Relaxed crystal structures

HfWO5 (P4/nmm), relaxed in r2SCAN+rVV10:
{"group": "P4/nmm", "origin": 2, "cell": {"a": 7.146, "c": 4.016}, "sites": [["Hf", "2c", 0.25, 0.25, 0.2719], ["W", "2a", 0.75, 0.25, 0], ["O", "2c", 0.25, 0.25, 0.7609], ["O", "8i", 0.25, 0.5456, 0.2503]]}

HfWO5 (P21/c), relaxed in r2SCAN+rVV10:
{"group": "P2_1/n", "cell": {"a": 12.994, "b": 4.841, "c": 5.514, "beta": 104.16}, "sites": [["W", "4e", 0.1368, 0.273, 0.2702], ["Hf", "4e", 0.143, 0.7893, 0.774], ["O", "4e", 0.0125, 0.0967, 0.2533], ["O", "4e", 0.1077, 0.445, 0.976], ["O", "4e", 0.1096, 0.5641, 0.4588], ["O", "4e", 0.2943, 0.4608, 0.359], ["O", "4e", 0.2929, 0.6025, 0.8857]]}

HfWO5 (Pnma), relaxed in r2SCAN+rVV10:
{"group": "Pnma", "cell": {"a": 6.595, "b": 7.529, "c": 7.218}, "sites": [["Hf", "4c", 0.1802, 0.25, 0.1289], ["W", "4c", 0.2229, 0.25, 0.609], ["O", "4c", 0.1226, 0.25, 0.8475], ["O", "4c", 0.3705, 0.25, 0.3614], ["O", "4c", 0.4927, 0.25, 0.0173], ["O", "8d", 0.1925, 0.5197, 0.1347]]}

HfWO5 (P-1), relaxed in r2SCAN+rVV10:
{"group": "P-1", "cell": {"a": 30.956, "b": 5.114, "c": 5.34, "alpha": 90.39, "beta": 87.61, "gamma": 84.44}, "sites": [["Hf", "2i", 0.0452, 0.0105, 0.1547], ["Hf", "2i", 0.045, 0.4352, 0.6539], ["Hf", "2i", 0.1185, 0.8965, 0.6588], ["Hf", "2i", 0.1192, 0.4651, 0.155], ["Hf", "2i", 0.2063, 0.3527, 0.4814], ["W", "2i", 0.2101, 0.8727, 0.9738], ["W", "2i", 0.3275, 0.9024, 0.8489], ["W", "2i", 0.3192, 0.4078, 0.3393], ["W", "2i", 0.4454, 0.7309, 0.789], ["W", "2i", 0.4367, 0.2354, 0.2791], ["O", "2i", 0.0113, 0.3191, 0.3375], ["O", "2i", 0.0113, 0.1669, 0.8373], ["O", "2i", 0.0723, 0.7094, 0.3849], ["O", "2i", 0.073, 0.704, 0.8855], ["O", "2i", 0.091, 0.1858, 0.4176], ["O", "2i", 0.0904, 0.2086, 0.918], ["O", "2i", 0.1482, 0.5719, 0.4881], ["O", "2i", 0.1485, 0.7614, 0.9942], ["O", "2i", 0.1797, 0.215, 0.151], ["O", "2i", 0.1784, 0.0639, 0.6708], ["O", "2i", 0.2204, 0.7168, 0.2613], ["O", "2i", 0.2214, 0.5838, 0.7741], ["O", "2i", 0.2622, 1.0039, 0.8887], ["O", "2i", 0.2684, 0.258, 0.3722], ["O", "2i", 0.337, 0.0657, 0.1342], ["O", "2i", 0.3354, 0.1622, 0.6398], ["O", "2i", 0.311, 0.5834, 0.0544], ["O", "2i", 0.3096, 0.6754, 0.5581], ["O", "2i", 0.382, 0.7235, 0.8085], ["O", "2i", 0.3823, 0.4165, 0.3187], ["O", "2i", 0.4291, 0.0739, 0.9879], ["O", "2i", 0.4295, -0.0267, 0.4876], ["O", "2i", 0.4525, 0.5601, 0.0764], ["O", "2i", 0.4532, 0.4598, 0.5754], ["O", "2i", 0.5, 0.8446, 0.7511]]}

HfWO5 (Cc), relaxed in r2SCAN+rVV10:
{"group": "Cc", "cell": {"a": 8.579, "b": 6.126, "c": 7.361, "beta": 115.64}, "sites": [["Hf", "4a", 0, 0.5402, 0.25], ["W", "4a", -0.0003, -0.0009, 0.0089], ["O", "4a", 0, 0.898, 0.2492], ["O", "4a", 0.0168, 0.7017, 0.9498], ["O", "4a", 0.982, 0.3068, 0.0361], ["O", "4a", 0.2385, 0.033, 0.1217], ["O", "4a", 0.7607, 0.9736, 0.867]]}

HfWO5 (P-1), relaxed in r2SCAN+rVV10:
{"group": "P-1", "cell": {"a": 31.604, "b": 5.101, "c": 5.281, "alpha": 89.36, "beta": 84.59, "gamma": 84.26}, "sites": [["Hf", "2i", 0.0364, 0.9384, 0.7351], ["Hf", "2i", 0.0367, 0.5135, 0.2379], ["Hf", "2i", 0.1242, 0.9621, 0.0171], ["Hf", "2i", 0.1265, 0.392, 0.5203], ["Hf", "2i", 0.1953, 0.459, 0.9937], ["W", "2i", 0.2101, 0.8855, 0.5271], ["W", "2i", 0.3273, 0.8732, 0.3974], ["W", "2i", 0.3107, 0.383, 0.9017], ["W", "2i", 0.4481, 0.7645, 0.2907], ["W", "2i", 0.4309, 0.2775, 0.7943], ["O", "2i", 0.0077, 0.2401, 0.5122], ["O", "2i", 0.0086, 0.2505, 0.0115], ["O", "2i", 0.0703, 0.633, 0.5431], ["O", "2i", 0.0695, 0.7807, 0.0387], ["O", "2i", 0.0917, 0.2565, 0.2245], ["O", "2i", 0.0917, 0.1269, 0.7183], ["O", "2i", 0.1452, 0.6304, 0.2092], ["O", "2i", 0.1549, 0.679, 0.7206], ["O", "2i", 0.1742, 0.1142, 0.2963], ["O", "2i", 0.1717, 0.178, 0.7763], ["O", "2i", 0.2196, 0.5941, 0.3433], ["O", "2i", 0.2256, 0.7644, 0.8386], ["O", "2i", 0.2592, 1.0157, 0.4409], ["O", "2i", 0.2585, 0.2808, 0.9424], ["O", "2i", 0.3308, 0.0666, 0.6769], ["O", "2i", 0.3309, 0.1429, 0.1681], ["O", "2i", 0.308, 0.579, 0.6081], ["O", "2i", 0.3072, 0.6568, 0.1172], ["O", "2i", 0.3806, 0.7318, 0.3478], ["O", "2i", 0.3776, 0.4174, 0.8437], ["O", "2i", 0.4287, 0.084, 0.512], ["O", "2i", 0.4286, 1.0041, 0.0205], ["O", "2i", 0.4504, 0.5722, 0.5866], ["O", "2i", 0.4504, 0.4882, 0.0786], ["O", "2i", 0.5016, 0.8387, 0.2485]]}

HfWO5 (P-1), relaxed in r2SCAN+rVV10:
{"group": "P-1", "cell": {"a": 6.783, "b": 4.851, "c": 5.533, "alpha": 91.09, "beta": 103.25, "gamma": 107.95}, "sites": [["W", "2i", 0.275, 0.4039, 0.272], ["Hf", "2i", 0.2856, 0.9229, 0.7709], ["O", "2i", 0.0277, 0.1099, 0.2536], ["O", "2i", 0.2224, 0.5502, 0.9811], ["O", "2i", 0.2086, 0.6643, 0.4552], ["O", "2i", 0.5855, 0.7048, 0.3801], ["O", "2i", 0.5876, 0.8544, 0.8628]]}

HfWO5 (Cc), relaxed in r2SCAN+rVV10:
{"group": "Cc", "cell": {"a": 62.468, "b": 5.045, "c": 5.346, "beta": 85.58}, "sites": [["Hf", "4a", 0.0222, 0.7393, 0.155], ["Hf", "4a", 0.062, 0.7306, 0.6942], ["Hf", "4a", 0.9823, 0.7276, 0.7667], ["Hf", "4a", 0.9441, 0.7539, 0.2427], ["Hf", "4a", 0.9019, 0.758, -0.0852], ["W", "4a", 0.1068, 0.7573, 1.028], ["W", "4a", 0.1644, 0.7481, 0.7956], ["W", "4a", 0.2242, 0.753, 0.7034], ["W", "4a", 0.8435, 0.7452, 0.0265], ["W", "4a", 0.7839, 0.7653, 0.1843], ["O", "4a", 0.013, 0.0841, 0.3212], ["O", "4a", 0.043, 0.5438, 0.4029], ["O", "4a", 0.0513, 1.0561, 0.5194], ["O", "4a", 0.0808, 0.4317, 0.4966], ["O", "4a", 0.0938, 0.0534, 0.1928], ["O", "4a", 0.115, 0.5735, 0.2811], ["O", "4a", 0.1323, 0.8679, 0.8876], ["O", "4a", 0.1677, 0.948, 0.1201], ["O", "4a", 0.1559, 0.4559, 0.0441], ["O", "4a", 0.1918, 0.6515, 0.7836], ["O", "4a", 0.2156, 0.0432, 0.9522], ["O", "4a", 0.2271, 0.5508, 0.0263], ["O", "4a", 0.2516, 0.8485, 0.6934], ["O", "4a", 1.0024, 0.5447, 0.4724], ["O", "4a", 0.9753, 1.08, 0.6104], ["O", "4a", 0.9614, 0.5472, 0.5017], ["O", "4a", 0.9366, 0.105, 0.3942], ["O", "4a", 0.9168, 0.4329, 0.7152], ["O", "4a", 0.8968, 0.9071, 0.5926], ["O", "4a", 0.8705, 0.6326, 0.017], ["O", "4a", 0.8344, 0.5423, 0.7778], ["O", "4a", 0.8468, 0.0471, 0.8474], ["O", "4a", 0.8113, 0.8505, 0.115], ["O", "4a", 0.7868, 0.4587, -0.059], ["O", "4a", 0.7753, 0.9488, 0.8716]]}

HfWO5 (P21/c), relaxed in r2SCAN+rVV10:
{"group": "P2_1/n", "cell": {"a": 4.861, "b": 5.511, "c": 12.689, "beta": 93.14}, "sites": [["W", "4e", 0.5132, 0.3427, 0.1127], ["Hf", "4e", 0.0259, 0.835, 0.1056], ["O", "4e", 0.3531, 0.3821, 0.237], ["O", "4e", 0.6902, 0.0628, 0.1357], ["O", "4e", 0.8087, 0.5396, 0.1431], ["O", "4e", 0.6635, 0.3565, 0.9566], ["O", "4e", 0.8109, 0.8369, 0.9554]]}

HfWO5 (P-1), relaxed in HSE06+D3:
{"group": "P-1", "cell": {"a": 6.759, "b": 4.837, "c": 5.523, "alpha": 91.1, "beta": 103.13, "gamma": 107.82}, "sites": [["W", "2i", 0.2751, 0.4055, 0.2741], ["Hf", "2i", 0.2861, 0.9233, 0.7728], ["O", "2i", 0.0288, 0.1126, 0.2538], ["O", "2i", 0.2238, 0.5515, 0.9844], ["O", "2i", 0.2088, 0.6639, 0.4565], ["O", "2i", 0.5856, 0.7051, 0.3814], ["O", "2i", 0.5876, 0.8533, 0.8633]]}

HfWO5 (P-1), relaxed in HSE06+D3:
{"group": "P-1", "cell": {"a": 30.949, "b": 5.115, "c": 5.325, "alpha": 90.39, "beta": 87.33, "gamma": 84.42}, "sites": [["Hf", "2i", 0.045, 0.0104, 0.153], ["Hf", "2i", 0.0449, 0.4353, 0.6521], ["Hf", "2i", 0.1182, 0.8965, 0.6558], ["Hf", "2i", 0.1188, 0.465, 0.1515], ["Hf", "2i", 0.2054, 0.353, 0.475], ["W", "2i", 0.2095, 0.8714, 0.9672], ["W", "2i", 0.3272, 0.9022, 0.8453], ["W", "2i", 0.3185, 0.4075, 0.3367], ["W", "2i", 0.4455, 0.7323, 0.7873], ["W", "2i", 0.4362, 0.2374, 0.2783], ["O", "2i", 0.0113, 0.3198, 0.337], ["O", "2i", 0.0114, 0.166, 0.8368], ["O", "2i", 0.0722, 0.7097, 0.3833], ["O", "2i", 0.0729, 0.7034, 0.884], ["O", "2i", 0.0906, 0.1856, 0.4143], ["O", "2i", 0.09, 0.2087, 0.9146], ["O", "2i", 0.1475, 0.5708, 0.4843], ["O", "2i", 0.148, 0.762, 0.9899], ["O", "2i", 0.1791, 0.214, 0.147], ["O", "2i", 0.178, 0.064, 0.6678], ["O", "2i", 0.2193, 0.7168, 0.254], ["O", "2i", 0.2205, 0.5848, 0.7679], ["O", "2i", 0.2615, -0.0007, 0.8849], ["O", "2i", 0.2678, 0.263, 0.3673], ["O", "2i", 0.3359, 0.0702, 0.1273], ["O", "2i", 0.3341, 0.1578, 0.6326], ["O", "2i", 0.3112, 0.5869, 0.0551], ["O", "2i", 0.3098, 0.67, 0.5587], ["O", "2i", 0.3817, 0.7314, 0.8057], ["O", "2i", 0.3818, 0.4097, 0.317], ["O", "2i", 0.4297, 0.0709, 0.9901], ["O", "2i", 0.4303, 0.9788, 0.4899], ["O", "2i", 0.4514, 0.558, 0.0718], ["O", "2i", 0.4521, 0.4662, 0.5705], ["O", "2i", 0.5001, 0.836, 0.7518]]}

HfWO5 (P-1), relaxed in r2SCAN+rVV10:
{"group": "P-1", "cell": {"a": 5.153, "b": 6.238, "c": 6.596, "alpha": 94.98, "beta": 112.01, "gamma": 109.9}, "sites": [["Hf", "2i", 0.1065, 0.3143, 0.3865], ["W", "2i", 0.3651, 0.8163, 0.2581], ["O", "2i", 0.0743, 0.6425, 0.3863], ["O", "2i", 0.1095, 0.7318, 0.9705], ["O", "2i", 0.2691, 0.015, 0.7365], ["O", "2i", 0.322, 0.0835, 0.3638], ["O", "2i", 0.4734, 0.5547, 0.3118]]}

HfWO5 (P-1), relaxed in r2SCAN:
{"group": "P-1", "cell": {"a": 5.178, "b": 6.267, "c": 6.649, "alpha": 94.53, "beta": 112.55, "gamma": 110.12}, "sites": [["Hf", "2i", 0.1062, 0.3161, 0.387], ["W", "2i", 0.3622, 0.8187, 0.2586], ["O", "2i", 0.0725, 0.6415, 0.386], ["O", "2i", 0.1068, 0.7328, 0.9717], ["O", "2i", 0.274, 0.0102, 0.7361], ["O", "2i", 0.3169, 0.0818, 0.3633], ["O", "2i", 0.4729, 0.559, 0.3143]]}

HfWO5 (P-1), relaxed in r2SCAN:
{"group": "P-1", "cell": {"a": 31.282, "b": 5.138, "c": 5.363, "alpha": 90.42, "beta": 87.1, "gamma": 84.52}, "sites": [["Hf", "2i", 0.0447, 0.0109, 0.1531], ["Hf", "2i", 0.0446, 0.4354, 0.6518], ["Hf", "2i", 0.1177, 0.8978, 0.6549], ["Hf", "2i", 0.1181, 0.4672, 0.149], ["Hf", "2i", 0.2039, 0.3561, 0.4708], ["W", "2i", 0.2089, 0.8733, 0.9629], ["W", "2i", 0.3273, 0.896, 0.8449], ["W", "2i", 0.3173, 0.4011, 0.338], ["W", "2i", 0.4461, 0.7393, 0.7869], ["W", "2i", 0.4351, 0.2454, 0.2803], ["O", "2i", 0.011, 0.3169, 0.3396], ["O", "2i", 0.0111, 0.1692, 0.8393], ["O", "2i", 0.0716, 0.7089, 0.3789], ["O", "2i", 0.0724, 0.7054, 0.8798], ["O", "2i", 0.0901, 0.1861, 0.4156], ["O", "2i", 0.0896, 0.2095, 0.9156], ["O", "2i", 0.1467, 0.5747, 0.48], ["O", "2i", 0.1474, 0.7597, 0.9851], ["O", "2i", 0.1783, 0.2143, 0.1444], ["O", "2i", 0.1772, 0.0667, 0.6648], ["O", "2i", 0.2183, 0.7137, 0.2474], ["O", "2i", 0.2194, 0.5877, 0.7601], ["O", "2i", 0.2611, -0.0044, 0.886], ["O", "2i", 0.2664, 0.2634, 0.3685], ["O", "2i", 0.3351, 0.0704, 0.126], ["O", "2i", 0.3333, 0.1524, 0.6297], ["O", "2i", 0.3108, 0.5857, 0.0587], ["O", "2i", 0.3095, 0.6637, 0.5619], ["O", "2i", 0.3814, 0.7325, 0.8068], ["O", "2i", 0.381, 0.4088, 0.317], ["O", "2i", 0.4296, 0.0709, 0.9938], ["O", "2i", 0.4303, 0.9858, 0.4943], ["O", "2i", 0.451, 0.5582, 0.0692], ["O", "2i", 0.4517, 0.4734, 0.5667], ["O", "2i", 0.5004, 0.8346, 0.7528]]}

HfWO5 (P-1), relaxed in HSE06+D3:
{"group": "P-1", "cell": {"a": 5.13, "b": 6.231, "c": 6.558, "alpha": 95.28, "beta": 111.66, "gamma": 109.94}, "sites": [["Hf", "2i", 0.1067, 0.3145, 0.3851], ["W", "2i", 0.3665, 0.8159, 0.2586], ["O", "2i", 0.0754, 0.6425, 0.387], ["O", "2i", 0.1101, 0.7313, 0.9724], ["O", "2i", 0.2717, 0.0153, 0.7398], ["O", "2i", 0.3218, 0.0822, 0.3655], ["O", "2i", 0.4739, 0.5552, 0.3113]]}
